Relaxed surfaces of AlInO3 (C2/m)

Miller indices refer to the conventional cell with roughly a = 12.8 Å, b = 3.2 Å, c = 5.8 Å, beta = 101.3°. A slab's termination, or an adsorbate's site, needn't be the most stable one. Unless it was free, the lattice is the bulk crystal's, which may come from another functional.

A (11-2) slab (20 Al, 20 In and 60 O atoms), relaxed in r2SCAN:
100
Lattice="9.1598 0 0 -3.4173 11.9096 0 0 0 25.1713" pbc="T T F"
O 4.65 4.709 7.955
O 1.554 4.228 8.149
O 7.29 3.827 8.233
O 1.967 6.801 8.172
O 4.407 10.109 8.22
O 1.69 1.491 8.325
O 4.942 1.755 8.342
In 3.241 2.883 8.315
Al 3.529 5.97 8.32
O 7.066 6.798 8.293
In 6.048 8.783 8.251
O -1.472 9.831 8.306
O 1.311 10.308 8.34
O 7.795 1.151 8.384
In 0.055 2.773 8.409
O 4.407 7.445 8.471
In 2.677 8.908 8.507
Al 6.531 2.319 8.739
Al 6.29 5.247 8.651
Al 1.329 5.58 9.268
Al -0.106 10.088 9.274
Al 4.406 11.514 9.283
O 2.993 5.347 10.121
O 0.019 5.679 10.338
In -1.405 7.222 10.28
O 5.862 11.329 10.317
In 4.804 0.959 10.365
O 5.97 5.651 10.413
O 0.129 8.679 10.447
O 3.04 11.563 10.428
In 1.505 1.02 10.452
O 6.42 2.449 10.51
O 3.182 2.516 10.461
O 0.082 2.591 10.528
O 6.08 8.557 10.495
O -0.24 11.489 10.472
O 2.879 8.527 10.573
In 4.446 7.237 10.713
Al 3.18 3.99 11.438
Al 6.114 10.027 11.484
Al 7.83 2.514 11.562
Al 1.482 8.535 11.589
O 4.583 3.704 12.487
In 0.222 5.458 12.45
O -1.49 6.819 12.468
O 4.709 10.077 12.514
O 1.516 0.631 12.595
O 4.782 0.853 12.573
O 7.768 3.982 12.598
O 1.874 4.204 12.577
In 6.011 5.283 12.618
O 1.626 7.077 12.609
O -1.653 9.668 12.562
In 3.122 11.462 12.554
O 7.966 1.131 12.684
O 4.424 6.668 12.658
O 1.463 9.925 12.704
In -0.249 11.286 12.721
Al 4.72 2.322 13.609
Al -1.51 8.21 13.582
Al 0.21 0.845 13.734
Al 3.018 6.718 13.687
In 4.687 9.508 14.458
O 3.308 2.244 14.643
O 6.254 8.217 14.598
O 0.208 2.319 14.711
O 6.13 2.386 14.661
In 1.886 3.815 14.72
O 6.092 5.182 14.743
O 0.213 5.256 14.699
O -0.156 8.065 14.724
O 3.053 8.188 14.676
In 7.746 3.876 14.807
O -0.046 11.066 14.833
O 3.163 11.094 14.758
O 3.27 5.416 14.855
In 1.378 9.522 14.892
O -3.02 11.398 15.05
Al 4.726 5.23 15.888
Al 0.078 6.657 15.897
Al -1.356 11.164 15.903
Al 6.018 2.517 16.432
Al 2.843 11.498 16.52
In 6.456 7.837 16.664
O 4.725 9.3 16.7
In 3.335 2.063 16.762
O 7.608 3.08 16.829
O 1.701 3.344 16.847
O 4.755 3.684 16.787
O -1.338 6.437 16.831
O 5.26 1.008 16.938
In 0.149 1.952 16.856
O 1.445 6.914 16.865
In 3.085 7.962 16.92
O 2.067 9.947 16.878
Al 5.603 10.775 16.851
O 1.836 0.607 17.022
O 4.726 6.636 16.951
O -1.994 9.944 17
O 7.9 0.126 17.216

A (20-1) slab (6 Al, 6 In and 18 O atoms), relaxed in r2SCAN:
30
Lattice="3.1617 0 0 1.5809 7.8364 0 0 0 27.5291" pbc="T T F"
O 3.162 5.153 7.356
Al 1.581 4.565 7.848
O 3.162 0.066 7.935
O 1.581 2.874 8.137
In 3.162 6.893 8.763
In 3.162 1.84 9.028
O 1.581 5.496 9.546
O 1.581 0.762 10.208
O 3.162 3.479 10.514
Al 1.581 4.223 10.821
Al 1.581 0.726 11.967
O 3.162 1.448 12.458
O 1.581 4.31 12.616
O 3.162 6.938 12.631
In 3.162 3.211 13.714
In 1.581 6.204 13.815
O 1.581 2.477 14.898
O 3.162 5.105 14.913
O 3.162 0.13 15.071
Al 1.581 0.853 15.563
Al 3.162 5.192 16.708
O 1.581 5.936 17.015
O 1.581 0.816 17.321
O 3.162 3.919 17.983
In 1.581 7.574 18.501
In 1.581 2.522 18.766
O 3.162 6.541 19.392
O 3.162 1.513 19.594
Al 3.162 4.849 19.681
O 1.581 4.262 20.174

A (11-1) slab (8 Al, 8 In and 24 O atoms), relaxed in r2SCAN:
40
Lattice="6.6109 0 0 1.8766 6.4417 0 0 0 24.9932" pbc="T T F"
O 5.239 0.191 7.034
O 7.397 3.218 7.745
In 5.397 2.056 7.869
Al 7.194 5.145 7.965
O 3.566 3.166 8.114
Al 2.06 2.501 8.837
O 5.748 4.772 8.83
In 3.77 5.186 8.856
O 1.784 5.685 9.195
O 2.283 0.803 9.313
O 5.623 1.844 9.917
O 1.689 3.284 10.423
Al 6.096 0.298 10.6
In 6.169 3.755 10.68
O 4.098 4.633 10.938
In 2.757 0.271 11.436
O 6.662 5.835 11.405
Al 2.839 3.646 11.721
O 0.675 0.72 11.854
O 3.379 2.077 12.28
O 6.256 3.25 12.713
O 2.35 4.606 13.139
Al 6.796 1.68 13.273
In 6.878 5.055 13.558
O 4.85 5.933 13.588
O 5.537 0.694 14.055
In 3.467 1.571 14.313
Al 3.539 5.028 14.393
O 1.336 2.042 14.57
O 4.012 3.482 15.076
O 7.352 4.523 15.68
O 3.117 6.083 15.798
In 5.865 0.141 16.137
O 3.887 0.555 16.163
Al 0.964 2.825 16.156
O 6.069 2.16 16.88
Al 2.441 0.181 17.028
In 4.239 3.27 17.124
O 2.238 2.108 17.248
O 4.396 5.135 17.959

A (401) slab (8 Al, 8 In and 24 O atoms), relaxed in r2SCAN:
40
Lattice="3.1617 0 0 1.5809 14.5229 0 0 0 25.9109" pbc="T T F"
O 3.162 8.126 6.54
Al 1.581 8.453 7.108
O 1.581 10.264 7.441
In 3.162 11.43 8.083
O 1.581 12.801 8.584
O 1.581 7.591 8.784
O 3.162 1.153 9.793
Al 1.581 13.908 9.942
In 3.162 7.775 10.07
O 3.162 10.483 10.054
In 1.581 2.229 10.663
O 3.162 13.666 10.794
Al 1.581 10.411 10.891
O 3.162 3.606 11.027
O 1.581 8.684 11.279
O 3.162 6.478 12.007
O 1.581 11.587 12.146
Al 3.162 4.73 12.365
O 1.581 1.414 12.7
In 3.162 12.802 12.776
In 1.581 7.623 13.135
O 1.581 4.488 13.211
Al 3.162 1.172 13.546
O 3.162 8.838 13.765
O 1.581 13.947 13.904
O 3.162 11.741 14.632
O 3.162 2.296 14.884
Al 3.162 10.014 15.02
O 1.581 6.759 15.117
In 1.581 3.673 15.248
In 1.581 12.65 15.841
O 1.581 9.941 15.857
Al 3.162 6.517 15.969
O 3.162 4.749 16.118
O 3.162 12.834 17.127
O 3.162 7.624 17.327
In 1.581 8.995 17.828
O 3.162 10.161 18.47
Al 3.162 11.972 18.803
O 1.581 12.299 19.371

A (11-2) slab (10 Al, 10 In and 30 O atoms), relaxed in r2SCAN:
50
Lattice="6.6109 0 0 2.6326 8.2508 0 0 0 25.1713" pbc="T T F"
O 6.657 5.071 8.098
Al 1.882 4.71 8.24
O 4.798 7.864 8.169
O 4.631 0.872 8.347
In 2.692 1.676 8.34
O 1.035 2.876 8.251
O 3.396 3.796 8.333
O 2.273 6.453 8.263
In 6.752 7.095 8.378
Al 3.56 7.206 9.23
Al 6.575 3.752 9.3
O 0.563 0.383 10.312
O 7.964 4.593 10.303
In 5.069 0.887 10.44
In 3.469 3.872 10.446
O 4.067 5.917 10.365
O 2.993 1.772 10.524
O 5.51 3.08 10.485
O 6.926 7.185 10.498
Al 1.672 1.137 11.519
Al 7.541 5.913 11.487
In 4.233 6.143 12.437
O 5.301 1.073 12.52
O 1.291 2.586 12.544
O 3.739 3.987 12.6
O 6.287 5.218 12.572
O 2.124 6.618 12.628
In 5.793 3.062 12.735
O 4.726 8.132 12.651
Al 2.486 3.291 13.684
Al 8.355 8.067 13.653
O 7.034 7.432 14.648
In 2.325 0.067 14.731
O 3.101 2.019 14.674
In 6.558 5.332 14.725
O 4.516 6.124 14.686
O 5.96 3.288 14.807
O 0.221 0.571 14.859
O 2.063 4.612 14.868
Al 6.467 1.998 15.942
Al 3.452 5.452 15.872
O 2.763 0.082 16.825
In 3.275 2.11 16.793
O 6.63 5.409 16.838
In 7.335 7.528 16.832
O 1.142 2.751 16.908
Al 1.534 4.494 16.931
O 2.381 6.329 16.92
O 5.228 1.341 17.002
O 3.37 4.133 17.074

A (31-3) slab (14 Al, 14 In and 42 O atoms), relaxed in r2SCAN:
70
Lattice="7.981 0 0 -1.4165 9.0496 0 0 0 25.1672" pbc="T T F"
O 3.061 3.624 7.204
O 2.289 6.821 7.386
O 3.234 0.831 7.472
Al 2.104 2.152 7.847
In 1.384 5.021 7.775
In 0.632 8.112 7.88
O 0.581 3.151 8.048
O -0.361 6.226 8.007
O 0.777 0.764 8.083
Al 4.402 3.71 8.348
O 5.773 2.529 8.703
Al 7.536 1.876 8.752
O 5.038 5.3 8.815
O 4.569 8.588 8.997
In 4.355 0.791 9.221
In 3.44 6.775 9.219
Al 6.644 5.923 9.44
O 3.203 2.674 9.521
O 2.175 5.163 9.759
O 1.708 8.154 9.774
O -0.938 7.459 10.363
O 7.597 1.638 10.546
O 7.051 4.667 10.621
Al 2.706 3.873 10.769
In 5.329 8.638 10.961
In 5.918 2.96 11.071
Al 0.614 7.94 11.128
O 4.984 1.052 11.317
O 4.149 6.95 11.279
O 4.274 4.216 11.552
O 2.305 0.455 11.995
O 1.598 3.502 12.114
O 0.974 6.684 12.29
Al 4.561 5.744 12.446
In 0.596 1.613 12.612
In -0.111 4.945 12.555
Al 3.905 0.814 12.721
O 6.075 8.924 12.877
O 6.867 3.057 13.053
O 6.161 6.104 13.172
O 4.192 2.342 13.615
O 3.482 5.507 13.85
O 2.9 8.658 13.889
Al 6.435 7.668 14.039
In 2.548 3.599 14.097
In 1.721 6.97 14.207
Al 5.76 2.685 14.398
O 1.415 1.891 14.546
O 0.869 4.92 14.621
O 0.007 8.149 14.804
O 6.291 1.395 15.408
O 5.341 7.454 15.393
O 5.262 3.884 15.646
Al 1.822 0.636 15.727
In 4.111 5.767 15.946
In 3.609 8.834 15.948
O 2.481 7.02 16.17
O 3.427 1.259 16.353
Al 0.93 4.683 16.415
O 2.693 4.029 16.464
Al 4.064 2.849 16.82
O -0.096 3.408 17.119
O -0.292 5.795 17.084
O 0.846 0.332 17.16
Al 6.362 4.406 17.321
In 6.418 7.496 17.287
In 7.082 1.537 17.392
O 5.231 5.727 17.695
O 4.76 8.787 17.781
O 5.404 2.935 17.963

A (112) slab (10 Al, 10 In and 30 O atoms), relaxed in r2SCAN:
50
Lattice="6.6109 0 0 -0.3916 8.6517 0 0 0 24.5704" pbc="T T F"
O 5.39 2.86 7.066
O 0.144 0.067 7.802
In 0.467 2.143 7.818
O 2.435 2.397 8.333
Al 4.158 2.81 8.283
O 3.421 7.235 8.454
O 1.385 5.721 8.665
In 1.363 7.797 8.74
Al 4.873 8.172 8.75
O 4.319 4.432 9.12
O 4.692 1.195 9.23
Al 3.004 5.627 9.597
In -0.214 4.898 9.748
O 5.873 7.079 9.796
O 0.085 2.718 9.919
O 1.985 0.264 10.519
In 2.147 2.373 10.691
O 2.012 4.5 10.724
Al 5.416 1.775 10.75
O 3.311 6.78 11.075
O 4.159 2.756 11.485
O 5.821 0.551 11.89
O 5.879 4.921 11.888
In 5.352 7.066 11.856
Al 2.187 7.898 11.852
O 1.38 2.635 12.681
Al 4.622 3.94 12.718
In 1.457 4.772 12.715
O 0.93 6.917 12.683
O 3.041 0.431 13.085
O 3.498 5.058 13.496
Al 1.785 1.411 13.82
O 4.797 7.337 13.847
In 5.053 0.813 13.88
O 5.215 2.923 14.051
O 0.504 0.469 14.652
O 0.936 4.759 14.775
In 0.412 6.94 14.823
Al 3.805 6.211 14.974
O 2.508 1.991 15.34
O 2.49 7.406 15.45
Al 1.936 3.666 15.82
In 5.446 4.041 15.83
O 5.423 6.117 15.905
O 3.388 4.603 16.116
O 4.766 0.789 16.237
Al 3.043 0.376 16.287
In 0.123 1.043 16.752
O 0.446 3.119 16.769
O 1.811 0.326 17.504

A (101) slab (10 Al, 10 In and 30 O atoms), relaxed in r2SCAN with the first 20 atoms held:
50
Lattice="3.1617 0 0 0 15.1482 0 0 0 27.9105" pbc="T T F"
In 0 1.434 11.678
Al 0 8.322 12.089
O 0 5.019 12.641
O 1.581 7.657 12.634
O 0 9.988 12.746
O 1.581 12.39 12.705
O 1.581 2.211 12.81
O 0 14.722 12.817
Al 1.581 14.057 13.362
In 1.581 5.797 13.773
In 1.581 10.653 14.137
Al 1.581 2.393 14.549
O 0 1.727 15.094
O 1.581 14.238 15.101
O 1.581 4.059 15.206
O 0 6.461 15.164
O 1.581 8.793 15.276
O 0 11.43 15.269
Al 0 8.127 15.821
In 0 15.016 16.233
O 1.581 5.084 6.241
Al 0 5.043 6.881
O 0 3.378 7.784
O 0 6.462 8.085
O 0 14.464 8.507
In 1.581 2.727 8.927
In 1.581 7.189 9.196
Al 1.581 14.398 9.174
O 1.581 12.766 10.108
O 1.581 0.786 10.248
O 0 8.182 10.325
O 0 3.124 10.412
O 1.581 5.379 10.371
Al 0 4.799 10.928
In 0 12.111 11.281
In 0 4.338 16.629
Al 0 11.65 16.982
O 1.581 11.071 17.539
O 0 13.325 17.499
O 0 8.268 17.586
O 1.581 0.515 17.663
O 1.581 3.683 17.802
Al 1.581 2.052 18.736
In 1.581 9.26 18.714
In 1.581 13.723 18.984
O 0 1.985 19.404
O 0 9.987 19.825
O 0 13.071 20.126
Al 0 11.406 21.03
O 1.581 11.365 21.669

A (310) slab (10 Al, 10 In and 30 O atoms), relaxed in r2SCAN:
50
Lattice="5.9178 0 0 -1.2517 7.8822 0 0 0 27.2826" pbc="T T F"
O 2.676 0.123 7.232
O 3.947 3.434 7.808
O 1.206 4.396 7.793
Al -0.359 3.841 8.419
In 0.613 6.59 8.371
In 3.274 1.518 8.567
Al 2.684 4.359 8.871
O 5.028 5.373 9.236
O 4.661 0.538 9.822
O 0.123 2.87 9.812
O 1.706 0.379 9.872
O 1.937 5.701 9.894
O 2.88 3.056 10.076
Al 0.242 1.224 10.437
In 0.209 4.734 11.045
In 2.056 7.544 11.174
Al 3.151 3.023 11.809
O 0.266 1.026 12.226
O 4.689 3.766 12.243
O 0.457 6.46 12.339
O 1.706 3.88 12.441
O 3.125 1.386 12.541
O 3.383 6.592 12.473
Al -1.011 7.286 12.977
In 0.136 2.776 13.52
In 2.026 5.652 13.762
Al 3.173 1.142 14.306
O -0.962 7.042 14.742
O 4.697 1.836 14.81
O 0.456 4.548 14.842
O 1.706 1.968 14.944
O 3.392 4.662 15.039
O 1.897 7.402 15.056
Al 4.929 5.405 15.474
In 0.107 0.884 16.108
In 1.953 3.694 16.238
Al 1.921 7.204 16.845
O -0.718 5.372 17.207
O 1.708 0.167 17.411
O 0.226 2.727 17.389
O 4.671 0.008 17.461
O 2.04 5.558 17.47
O 3.052 3.055 18.047
Al -0.522 4.069 18.411
In 4.807 6.91 18.715
In 1.55 1.838 18.912
Al 2.522 4.587 18.864
O 0.957 4.032 19.49
O 4.133 4.994 19.474
O 0.738 0.423 20.051

A (111) slab (8 Al, 8 In and 24 O atoms), relaxed in r2SCAN:
40
Lattice="6.6109 0 0 0.3644 6.6995 0 0 0 23.7478" pbc="T T F"
O 4.254 1.809 7.147
O 1.874 3.917 7.23
O 6.165 6.115 7.282
In 1.466 5.936 7.797
In 3.95 3.621 7.907
Al 0.738 2.869 7.967
Al 4.588 0.37 8.055
O 3.614 5.781 8.361
O 1.114 1.29 8.473
O 6.026 3.661 8.754
O 4.915 0.936 9.789
O 3.253 3.272 9.881
O 1.113 5.491 9.946
Al 6.45 4.306 10.364
In 0.363 0.881 10.458
In 3.22 5.255 10.579
Al 3.751 1.85 10.781
O 2.496 0.634 11.174
O 0.304 2.85 11.212
O 5.256 5.192 11.333
O 4.185 2.474 12.415
O 2.527 4.816 12.536
O 6.581 0.333 12.574
Al 5.69 5.816 12.967
In 6.221 2.411 13.169
In 2.103 0.086 13.29
Al 2.991 3.36 13.384
O 1.718 2.175 13.801
O 6.188 4.394 13.867
O 4.162 0.031 13.959
O 3.415 4.005 14.994
O 1.717 6.376 15.275
O 5.828 1.885 15.387
Al 4.489 0.597 15.693
In 5.491 4.045 15.841
Al 2.092 4.797 15.781
In 1.364 1.73 15.951
O 3.276 1.551 16.465
O 0.957 3.749 16.517
O 5.187 5.857 16.601
